Relaxed structures: MoSSe on BiTeBr

In the stack, the two sheets are strained by up to about 3% to share a cell.

The stack (Bi4Br4Mo7S7Se7Te4), relaxed in r2SCAN+rVV10:
33
Lattice="8.5662 0 0 -4.2831 7.4185 0 0 0 24.2533" pbc="T T F"
Te 2.141 1.237 7.002
Te 6.425 1.235 7.001
Te 0 4.946 7.001
Te 4.284 4.946 7.001
Bi 0 0 8.746
Bi 4.285 -0.001 8.749
Bi -2.141 3.711 8.749
Bi 2.14 3.709 8.749
Br 0.004 2.478 10.574
Br 4.284 2.473 10.586
Br -2.141 6.176 10.58
Br 2.136 6.183 10.583
Se 5.206 0.875 14.033
Se -0.304 1.932 14.047
Se 2.754 2.997 14.034
Se 5.818 4.056 14.031
Se 0.309 5.115 14.031
Se 3.375 6.176 14.04
Se -2.138 7.241 14.041
Mo 0.311 0.169 15.737
Mo 3.37 1.231 15.731
Mo 6.427 2.289 15.732
Mo 0.921 3.35 15.731
Mo 3.982 4.408 15.73
Mo -1.525 5.469 15.729
Mo 1.534 6.528 15.729
S 5.205 0.876 17.254
S -0.303 1.936 17.255
S 2.758 2.996 17.253
S 5.817 4.056 17.253
S 0.31 5.116 17.253
S 3.368 6.174 17.256
S -2.136 7.236 17.255
